Relaxed surfaces of RbY4TaO9 (P21/m)

Miller indices refer to the conventional cell with roughly a = 6.4 Å, b = 7.4 Å, c = 18.9 Å, beta = 103.0°. A slab's termination, or an adsorbate's site, needn't be the most stable one. Unless it was free, the lattice is the bulk crystal's, which may come from another functional.

A (10-1) slab (72 O, 8 Rb, 8 Ta and 32 Y atoms), relaxed in r2SCAN+rVV10:
120
Lattice="7.3503 0 0 0 18.6175 0 0 0 28.532" pbc="T T F"
Rb 3.685 11.09 7.086
O 0.448 1.596 7.574
O 3.224 1.596 7.575
Y 1.836 0.086 7.754
O 5.511 2.891 8.125
O 3.803 4.92 8.549
O 7.22 4.919 8.551
Ta 3.723 3 8.724
Ta 7.299 2.998 8.724
O 0.011 14.687 9.022
O 1.925 11.521 9.101
O 5.443 11.527 9.088
O 3.685 14.705 9.072
O 1.836 3.425 9.289
Y 1.835 5.886 9.542
Y 5.515 6.125 9.596
O 1.832 17.901 9.634
Y 0.003 12.518 9.82
Y 5.54 15.468 9.946
Y 3.689 12.59 10.015
Y 1.832 15.444 10.023
O 5.513 17.684 10.126
O 3.646 7.103 10.343
O 0.028 7.092 10.36
O 3.929 2.334 10.454
O 7.094 2.328 10.454
Rb 1.825 9.35 10.804
Rb 5.512 9.459 10.953
O 1.807 13.553 11.022
O 5.56 13.605 10.974
Y 3.784 18.417 11.264
Y 7.24 18.427 11.26
O 1.841 5.219 11.483
O 5.509 5.17 11.468
Y 1.837 2.998 11.632
O 0.277 16.166 11.605
O 3.379 16.165 11.618
O 1.838 0.809 12.054
Y 5.509 3.064 12.085
O 3.748 11.524 12.113
O 7.292 11.483 12.075
O 5.51 0.913 12.192
Y 0.012 6.146 12.566
Y 3.665 6.153 12.557
Y 1.821 12.503 12.901
Y 5.55 12.755 12.905
O 0.19 3.611 12.977
O 3.479 3.601 12.984
O 5.512 15.461 13.239
O 5.509 7.413 13.339
O 1.842 7.266 13.429
Ta 0.007 15.84 13.496
Ta 3.663 15.833 13.5
O 3.921 17.827 13.559
O 7.105 17.827 13.552
O 0.231 13.905 13.705
O 3.436 13.908 13.698
O 1.835 16.373 14.091
Y 1.838 0.158 14.171
Rb 0.01 9.664 14.262
Rb 3.685 9.698 14.27
Y 5.513 0.586 14.361
O 5.51 2.989 14.441
O 3.906 5.458 14.827
O 7.111 5.454 14.834
O 0.246 1.536 14.973
O 3.429 1.535 14.98
Ta 3.682 3.522 15.036
Ta 7.339 3.53 15.032
O 5.518 12.096 15.103
O 1.834 11.949 15.193
O 1.837 3.901 15.293
O 7.154 15.761 15.548
Y 1.874 6.607 15.627
Y 5.496 6.86 15.631
O 3.865 15.752 15.555
Y 3.687 13.216 15.966
Y 7.34 13.209 15.975
O 1.835 18.45 16.34
O 0.073 7.838 16.419
Y 1.834 16.299 16.447
O 3.617 7.88 16.457
O 5.513 18.553 16.478
O 3.952 3.196 16.927
O 7.054 3.197 16.914
Y 5.512 16.364 16.9
O 5.516 14.143 17.049
O 1.834 14.193 17.064
Y 0.108 0.945 17.268
Y 3.565 0.935 17.272
O 5.482 5.81 17.51
O 1.885 5.758 17.558
Rb 1.837 9.904 17.579
Rb 5.501 10.013 17.728
O 0.254 17.029 18.078
O 3.419 17.034 18.078
O 3.703 12.271 18.172
O 7.321 12.259 18.189
O 1.838 1.678 18.406
Y 5.507 3.918 18.509
Y 0.014 6.773 18.517
Y 1.865 3.894 18.586
Y 3.678 6.845 18.712
O 5.507 1.462 18.897
Y 1.84 13.237 18.936
Y 5.51 13.476 18.99
O 5.511 15.937 19.243
O 1.768 7.835 19.444
O 5.6 7.842 19.431
O 0.009 4.658 19.46
O 3.686 4.675 19.51
Ta 0.048 16.362 19.808
Ta 3.624 16.364 19.808
O 0.128 14.442 19.983
O 3.544 14.443 19.981
O 1.836 16.472 20.407
Y 5.511 0.659 20.778
O 4.123 17.766 20.958
O 6.899 17.766 20.957
Rb 0.01 8.273 21.446

A (21-2) slab (144 O, 16 Rb, 16 Ta and 64 Y atoms), relaxed in r2SCAN+rVV10 with the first 91 atoms held:
240
Lattice="15.996 0 0 -0.8669 18.5973 0 0 0 27.4406" pbc="T T F"
O 6.165 2.084 11.611
O 3.79 4.747 11.628
O -0.665 14.564 11.632
O 9.06 14.564 11.63
Y -0.463 11.923 11.816
O 13.543 16.944 11.757
O 10.39 0.573 11.95
O 1.593 10.773 11.931
O 13.271 12.991 11.927
Ta 13.424 14.969 11.866
Ta 10.073 2.527 12.026
O 5.812 6.719 12.003
Rb 3.752 8.712 11.971
Y 11.337 17.826 12
Y 7.927 5.772 12.062
O 1.754 15.431 12.103
O 11.502 15.355 12.117
O 9.768 4.484 12.16
O 0.344 0.224 12.429
O 3.725 12.765 12.35
Y 0.289 2.421 12.541
O 13.959 2.909 12.466
Y 5.849 11.978 12.527
O 12.144 6.435 12.646
Rb 10.05 8.669 12.67
O 7.957 10.903 12.695
Y 1.619 17.968 12.67
Y 14.252 5.36 12.814
Y 3.816 14.916 12.8
O 6.142 14.428 12.874
O 3.761 17.114 12.912
O 0.38 4.573 12.99
O 2.351 1.907 13.238
O 8.599 1.983 13.224
O 10.333 12.854 13.18
O 14.289 10.619 13.338
Y 12.174 11.565 13.279
Ta 10.028 14.811 13.315
Y 7.897 18.109 13.341
O 6.83 4.347 13.413
O 2.512 6.565 13.41
Rb 0.353 8.626 13.37
O 9.711 16.765 13.391
Ta 6.677 2.368 13.474
Y 4.568 5.415 13.525
O 6.558 0.394 13.584
O 4.77 2.774 13.709
O 11.041 2.773 13.711
O 0.315 12.59 13.713
O 13.936 15.254 13.73
Y 0.25 14.791 13.801
O 12.987 0.043 13.924
Y 2.45 11.82 13.977
O 8.774 6.455 14.124
Rb 6.673 8.511 14.111
O 4.572 10.568 14.097
Y 14.238 17.81 14.111
Y 10.896 5.203 14.245
O 0.359 16.98 14.297
Y 13.096 2.232 14.42
O 15.406 1.769 14.492
O 13.031 4.433 14.509
O 2.305 14.25 14.51
O 8.576 14.249 14.513
O 6.788 16.629 14.637
Y 8.778 11.608 14.696
Ta 6.669 14.655 14.747
O 3.635 0.258 14.83
O 10.834 10.458 14.811
O 6.516 12.676 14.808
Ta 3.318 2.212 14.906
Y 1.172 5.458 14.943
O 15.053 6.404 14.883
Rb 12.992 8.397 14.851
Y 4.582 17.511 14.881
O 3.013 4.169 15.041
O 4.747 15.04 14.997
O 10.995 15.116 14.984
O 12.966 12.45 15.231
O 7.204 2.595 15.347
O 8.718 18.507 15.309
Y 9.53 2.107 15.422
Y 15.09 11.663 15.407
O 5.389 6.12 15.526
Rb 3.295 8.354 15.551
O 1.202 10.588 15.576
Y 10.86 17.653 15.551
Y 7.497 5.045 15.694
Y 13.057 14.601 15.68
O -0.613 14.114 15.755
O 13.002 16.799 15.793
Rb 9.768 11.806 7.247
O 13.687 13.125 7.882
O 8.229 3.532 7.988
Rb 4.208 8.404 7.996
O 3.939 16.832 8.004
Y 13.859 15.264 8.156
O 10.525 0.739 8.274
O 0.185 4.205 8.354
O 1.681 1.148 8.536
Y -0.11 12.447 8.54
O 13.549 17.466 8.511
Y 10.191 2.903 8.597
O 6.341 6.779 8.596
O 1.583 11.157 8.599
Y 12.569 0.169 8.657
O 13.08 2.375 8.68
Y 8.257 5.649 8.745
O 6.156 14.617 8.684
O -0.188 14.822 8.715
O 10.461 5.007 8.751
O 3.896 13.385 8.984
Ta 4.39 15.255 8.953
Y 2.215 17.889 9.038
O 8.055 11.293 9.107
Y 6.147 12.318 9.142
Ta 0.882 2.719 9.187
Y 14.686 5.887 9.295
O 12.913 6.922 9.394
O 10.517 13.129 9.427
O 2.401 15.561 9.437
O 8.467 16.111 9.37
O 7.066 0.362 9.537
Y 6.885 2.595 9.472
O 4.793 3.36 9.487
Rb 0.836 8.879 9.647
Y 12.572 12.424 9.838
Y 8.308 18.283 9.75
O 14.626 11.329 9.894
Y 5.067 5.631 10.027
O 3.006 6.849 9.981
O 12.847 14.791 9.959
Y 10.317 15.239 9.958
O 10.777 17.354 9.964
O 15.468 2.042 10.229
Rb 7.207 8.912 10.236
O 7.162 4.698 10.316
Y 2.863 11.857 10.326
O 0.475 17.119 10.29
O 9.027 2.264 10.399
O 4.971 10.967 10.41
O 1.017 13.173 10.367
Ta 0.87 15.127 10.397
Y 14.586 18.271 10.411
Ta 13.379 2.675 10.527
Y 11.282 5.873 10.506
O 9.231 6.838 10.544
O 13.734 4.577 10.582
O 1.773 3.317 10.684
O 4.79 15.839 10.696
O 3.75 0.26 10.815
O 13.335 0.711 10.752
O 11.536 3.003 10.778
Y 7.048 15.211 10.788
O 7.003 12.97 10.9
O 15.684 6.636 11.027
Rb 13.337 8.948 10.998
Y 9.144 12.083 10.989
O 11.346 10.999 11.194
Y 3.955 2.608 11.313
Y 5.114 18.261 11.346
Y 1.823 5.693 11.45
O 7.11 17.317 11.522
O 9.659 4.206 15.908
O 3.46 12.549 16.113
O 11.594 1.409 16.177
O 1.907 1.626 16.171
O 0.113 3.928 16.151
O 7.582 10.381 16.194
Y 5.331 11.311 16.246
O 11.734 6.205 16.291
Ta 3.261 14.512 16.332
O 3.061 16.499 16.336
Y 1.22 17.776 16.294
Ta -0.002 1.995 16.418
O 9.631 12.484 16.443
O 15.002 18.591 16.351
Y 13.826 5.187 16.45
Rb 9.691 8.333 16.498
O 4.356 2.431 16.592
O 7.369 15.051 16.648
O 14.051 2.235 16.673
O 5.45 18.335 16.709
Y 11.626 11.401 16.82
Y 7.421 17.379 16.929
O 2.046 6.095 16.981
Y 9.601 14.538 16.965
Y 4.216 4.925 17.228
O 13.771 10.606 17.218
Rb -0.272 8.193 17.335
O 6.377 4.075 17.364
O -0.034 12.347 17.394
O 8.736 1.331 17.522
Y 6.366 1.867 17.458
O 3.883 10.049 17.46
Y 2.031 11.246 17.468
O 0.025 16.285 17.546
O 9.778 16.882 17.483
O 11.746 13.684 17.638
O 1.763 14.206 17.563
Ta -0.138 14.384 17.594
Ta 12.469 1.913 17.735
Y 10.43 5.083 17.698
O 8.388 6.024 17.71
O 13.829 15.118 17.656
Y 13.964 17.304 17.659
O 12.287 3.778 17.823
Rb 6.307 8.178 17.771
O 4.434 14.681 17.779
Y 8.36 11.586 17.937
O 6.263 12.255 18.045
O 15.037 5.717 18.146
Y 0.851 4.589 18.165
O 2.001 18.206 18.217
O 13.14 0.053 18.27
Y 3.074 1.746 18.346
O 0.429 2.283 18.252
O 10.233 10.546 18.329
Y 4.156 17.448 18.294
Y 6.491 14.41 18.53
O 2.888 3.906 18.674
O 6.279 16.619 18.682
O 8.651 13.698 18.77
O 5.031 0.941 18.884
O 5.338 5.998 18.92
Y 14.868 11.389 18.923
O 0.694 10.267 18.967
O 11.22 1.511 19.107
Y 7.134 4.848 19.1
Ta 12.879 14.187 19.095
Ta 9.098 1.859 19.285
O 9.618 3.728 19.271
Rb 2.972 7.992 19.272
O 14.957 13.802 19.273
Y 10.428 17.808 19.311
O 7.353 2.484 19.566
O 12.023 15.694 19.796
O 12.834 12.513 19.929
O 9.445 0.161 20.106
Rb 10.365 12.048 20.672

A (110) slab (108 O, 12 Rb, 12 Ta and 48 Y atoms), relaxed in r2SCAN+rVV10 with the first 75 atoms held:
180
Lattice="9.6846 0 0 2.6742 18.7481 0 0 0 30.1166" pbc="T T F"
Y 3.517 4.352 12.18
O 7.385 0.767 12.728
O 5.677 3.182 12.665
O 8.966 11.524 12.673
O 6.618 14.211 12.669
Y 11.106 10.745 12.855
O 4.833 17.614 12.861
Y 2.34 1.1 13.024
O 3.523 9.466 13.035
O 11.048 13.234 12.973
Rb 5.599 7.385 13.093
Y 6.936 16.759 13.093
O 9.834 1.536 13.213
O 7.675 5.303 13.15
Y 8.858 13.669 13.162
Y 9.776 4.025 13.331
O 9.039 15.904 13.324
O 4.58 0.559 13.516
O 2.232 3.246 13.513
O 5.522 11.588 13.521
O 3.813 14.003 13.458
Y 7.681 10.417 14.005
O 11.435 17.731 14.048
Rb 2.168 7.156 14.248
O 9.715 9.238 14.199
Ta 5.585 13.469 14.152
Y 3.541 16.36 14.177
O 4.209 5.143 14.293
Ta 8.418 0.9 14.407
Y 6.275 4.142 14.609
O 8.103 2.836 14.718
O 7.348 12.922 14.821
O 5.602 15.336 14.815
O 2.124 11.162 14.976
Y 4.229 10.345 15.23
Y 2.275 13.348 15.166
O 2.56 1.192 15.252
O 9.768 13.762 15.334
O 7.582 17.226 15.271
O 6.326 9.249 15.41
O 0.766 4.725 15.495
Rb 8.388 6.987 15.453
Y 9.725 16.361 15.453
O 7.009 0.212 15.571
O 11.869 15.496 15.635
Y 4.817 0.626 15.739
Y 2.863 3.629 15.675
O 4.532 12.782 15.653
O 4.968 2.812 15.93
O 9.428 1.052 16.084
O 4.164 17.386 16.09
O 8.673 11.138 16.188
Y 10.502 9.832 16.296
Ta 8.358 13.074 16.498
O 2.883 8.831 16.612
O 7.062 4.736 16.707
Rb 4.924 6.818 16.658
Y 6.226 16.362 16.728
Ta 1.507 0.505 16.754
Y 9.096 3.557 16.9
O 8.016 14.991 16.858
O 1.571 2.386 17.384
O 4.86 10.728 17.393
O 2.512 13.415 17.389
O 5.953 18.719 17.447
Y 7 9.949 17.574
O 10.411 16.818 17.581
Y 7.918 0.305 17.744
O 6.942 12.438 17.692
Rb 1.493 6.589 17.812
O 9.102 8.67 17.755
Y 2.83 15.963 17.812
O 5.728 0.74 17.933
O 3.569 4.508 17.87
Y 4.752 12.874 17.881
Rb 7.906 12.963 6.662
O 3.236 12.322 7.94
O 10.838 15.144 7.866
O 9.062 18.424 8.159
Y 6.591 1.87 8.329
Rb 7.373 7.834 8.316
O 5.536 13.723 8.324
O 4.146 2.302 8.368
Y 3.443 14.463 8.429
O 7.312 10.604 8.473
Y 5.336 11.539 8.538
O 7.976 15.039 8.61
O 3.481 16.672 8.621
Y 11.126 17.53 8.622
O 8.639 1.204 8.65
O 6.311 4.085 8.668
O 2.378 5.827 8.731
O 9.674 12.49 8.743
Y 4.109 4.569 8.876
Ta 9.677 14.394 9.189
O 5.929 18.515 9.266
Y 7.799 17.198 9.392
Y 2.099 11.489 9.516
Ta 2.99 1.581 9.703
O 4.017 10.182 9.66
O 8.506 5.979 9.947
Y 0.788 5.044 10.025
O 2.482 3.491 10.101
O 11.483 13.803 10.078
O 9.818 16.233 10.077
Y 8.384 11.337 10.327
Y 6.456 14.217 10.304
Rb 2.817 7.907 10.362
O 6.663 1.994 10.492
O 6.198 12.025 10.534
Y 4.326 17.247 10.522
O 4.21 14.66 10.639
O 10.425 10.195 10.736
O 11.791 18.012 10.664
O 1.469 0.974 10.762
Y 8.98 1.439 10.78
Y 7.084 4.562 10.76
O 4.869 5.382 10.795
O 8.682 13.683 10.87
O 6.392 16.352 10.917
O 9.148 3.576 11.226
O 3.887 1.769 11.339
O 8.311 18.208 11.369
O 3.1 11.984 11.545
Y 4.959 10.557 11.644
Ta 2.764 13.94 11.724
Rb 9.044 7.824 11.791
Ta 5.687 1.312 12.025
Y 10.348 17.152 12.002
O 1.524 5.532 12.073
O 6.9 9.514 12.184
O 2.33 15.734 12.314
Y 5.652 3.285 17.915
O 7.818 2.435 18.227
O 11.141 10.857 18.21
O 9.421 13.277 18.238
O 4.94 15.145 18.16
O 3.157 18.392 18.308
Y 3.423 9.561 18.579
O 7.331 16.896 18.768
Ta 11.127 12.674 18.924
Rb 7.728 6.342 19.003
Y 9.145 15.634 18.959
O 9.741 4.389 19.135
Ta 4.372 0.075 19.165
O 5.525 8.585 19.199
O 3.973 1.975 19.421
Y 2.171 3.345 19.397
O 11.24 14.535 19.648
Y 9.766 9.546 19.73
O 7.593 10.543 19.68
O 3.279 11.924 19.712
Y 7.9 12.687 19.813
O 1.972 8.451 19.872
O 8.269 0.48 19.969
Y 5.808 15.808 20.056
Y 8.472 2.839 20.215
O 6.341 3.83 20.152
Rb 4.409 6.106 20.225
O 5.57 13.278 20.258
O 3.591 16.299 20.346
O 5.622 18.119 20.325
O 10.021 11.918 20.361
O 7.729 14.716 20.365
Y 3.505 18.62 20.478
O 0.805 2.02 20.57
O 5.509 0.183 20.764
Y 6.53 9.289 20.933
O 9.835 16.716 20.862
O 8.404 8.291 21.038
O 3.383 3.936 21.229
Ta 4.269 12.423 21.238
Y 5.027 2.59 21.258
Ta 10.067 18.613 21.443
Y 11.721 15.617 21.493
Rb 10.522 6.454 21.581
O 5.117 10.905 21.907
O 7.154 1.643 22.132
O 3.322 13.688 22.192
O 11.698 17.898 22.211

A (111) slab (108 O, 12 Rb, 12 Ta and 48 Y atoms), relaxed in r2SCAN+rVV10 with the first 82 atoms held:
180
Lattice="9.6846 0 0 -2.9045 20.1056 0 0 0 30.339" pbc="T T F"
Y -0.656 9.798 12.15
O 1.411 8.751 12.222
O 3.059 12.817 12.217
O 6.338 2.168 12.299
Y 4.198 2.968 12.305
O 2.096 4.254 12.43
O 7.201 11.094 12.351
Ta -0.065 19.784 12.618
O 0.712 15.46 12.836
Rb 0.02 6.29 12.862
Y -1.432 16.343 12.862
O 6.109 17.226 12.888
Ta 6.886 12.902 13.107
O 7.629 8.327 13.295
O 2.525 1.487 13.374
Y 5.528 9.612 13.42
O 3.387 10.412 13.426
O 8.315 3.83 13.503
O 3.762 19.869 13.508
Y 0.696 2.782 13.575
O -1.474 18.842 13.588
O 2.692 17.19 13.722
Y 6.019 19.205 13.848
Rb 6.274 5.797 13.931
O 6.543 14.682 13.906
O 5.47 12.004 14.118
O 1.039 13.025 14.053
Y 4.753 16.045 14.102
O -0.057 10.275 14.265
O 0.945 19.538 14.284
O 4.136 7.832 14.372
Y 3.28 12.383 14.404
O 9.074 1.18 14.546
Y 6.969 2.034 14.491
Y 2.102 9.024 14.461
O 4.872 3.141 14.573
O -1.766 12.637 14.771
Ta 2.709 18.849 14.806
O -0.746 16.288 15.038
Rb 2.81 5.35 15.063
O 3.461 14.517 15.087
Y 1.357 15.402 15.063
Ta 0.006 11.956 15.32
O 4.481 18.167 15.355
O 0.747 7.558 15.552
Y 8.335 8.666 15.634
O 6.23 9.52 15.579
Y 3.517 1.675 15.664
Y -0.565 18.422 15.721
O 1.483 2.868 15.753
O 1.77 11.267 15.842
O 5.677 0.424 15.86
Y -2.038 14.76 16.023
O 6.93 18.801 16.007
O 1.676 17.78 16.072
Rb -0.655 4.902 16.194
O 5.857 16.123 16.219
Y 6.381 11.6 16.277
O 0.023 13.615 16.403
O 4.189 11.963 16.538
O 6.989 6.87 16.623
Y 4.923 7.917 16.55
O -1.047 10.936 16.618
O 2.232 0.287 16.699
Y 0.092 1.087 16.706
O 7.675 2.372 16.83
O 3.095 9.212 16.751
Ta 5.514 17.903 17.019
O 6.291 13.578 17.237
Rb 5.599 4.409 17.263
Y 4.147 14.462 17.263
O 2.003 15.345 17.289
Ta 2.78 11.021 17.507
O 3.523 6.446 17.696
Y 1.422 7.731 17.82
O -0.719 8.531 17.827
O 5.199 19.711 17.774
O 4.209 1.948 17.903
O -0.344 17.988 17.908
Y 6.275 0.901 17.976
O 4.104 16.961 17.988
O -1.414 15.309 18.123
O 1.406 13.874 7.193
O 0.067 16.273 8.585
Ta 1.071 14.738 8.685
O 0.462 19.351 8.676
O 0.993 1.744 9.141
O 7.414 12.294 9.12
Rb 0.559 7.676 9.19
O 1.589 10.076 9.305
Y -0.168 11.29 9.27
O 6.737 18.935 9.404
Y 3.087 1.069 9.547
Y -0.814 18.052 9.625
O -0.041 13.613 9.684
O 5.266 15.047 9.744
O 7.774 1.316 9.858
O 4.1 12.168 9.903
Y 7.385 14.248 10.029
O 8.164 9.702 10.06
Ta 9.493 0.614 10.211
O 3.363 3.115 10.245
O 2.364 14.779 10.167
Y 6.174 11.023 10.296
Y 1.231 3.666 10.426
Rb 6.813 7.17 10.41
O -0.484 5.023 10.455
O -2.018 16.38 10.73
Y 5.59 17.359 10.732
Ta 4.121 13.868 10.768
O 3.546 18.12 10.774
O 1.701 0.017 11.051
O 4.878 9.454 11.227
Y 2.705 10.501 11.153
Y 6.487 0.167 11.302
O 0.533 11.455 11.345
Y 7.605 3.624 11.362
O 4.252 0.575 11.522
O 0.023 2.225 11.543
O 5.864 13.184 11.473
O 5.741 4.747 11.613
Rb 3.568 6.736 11.604
Y 2.197 16.708 11.646
O 0.323 18.017 11.742
O 5.77 19.698 11.709
Y 0.884 13.503 11.9
O -1.383 13.825 12.112
O 4.044 15.39 12.107
Y 1.864 17.321 18.132
Rb 2.183 3.872 18.263
O 2.461 12.806 18.312
O 6.665 11.121 18.524
Y 0.62 14.128 18.474
O 5.467 8.451 18.635
O 1.384 10.109 18.565
O 6.586 17.591 18.673
Y 2.825 0.14 18.776
Y 7.452 7.284 18.77
O 0.767 1.273 18.982
Y -0.817 10.453 19.016
O 2.079 19.367 18.98
O 0.016 5.985 19.06
O 3.869 10.798 19.199
Y 6.844 13.273 19.314
Ta -1.374 16.85 19.266
Rb 8.335 3.432 19.41
O 4.906 14.417 19.405
O 6.104 5.74 19.713
O -0.731 12.741 19.7
Y 4.252 6.902 19.803
O 0.53 16.258 19.795
O 2.075 7.789 20.015
Ta 5.699 10.045 19.979
O 6.968 1.092 20.167
O 7.375 9.172 20.246
Y 5.116 16.49 20.19
O -1.258 18.677 20.175
Y 6.235 19.878 20.157
Y 3.624 12.898 20.332
O 1.673 14.075 20.463
O 7.288 15.991 20.629
Y 2.303 9.913 20.66
Rb 4.958 3.235 20.753
O 2.73 5.16 20.782
Y 1.026 6.269 20.844
O 5.694 11.836 20.794
O 4.67 18.485 20.865
O 4.476 8.955 21.03
O 0.243 10.488 21.047
Y 2.785 19.547 20.977
O 3.63 0.552 21.25
Ta 1.528 15.831 21.516
O 3.384 15.818 21.485
Rb 1.628 2.495 21.646
Y 0.504 12.599 21.621
O 2.489 11.797 21.757
O 1.283 17.753 21.93
O 0.52 0.19 22.026
Y -0.571 19.179 22.059
O 0.666 14.776 22.739
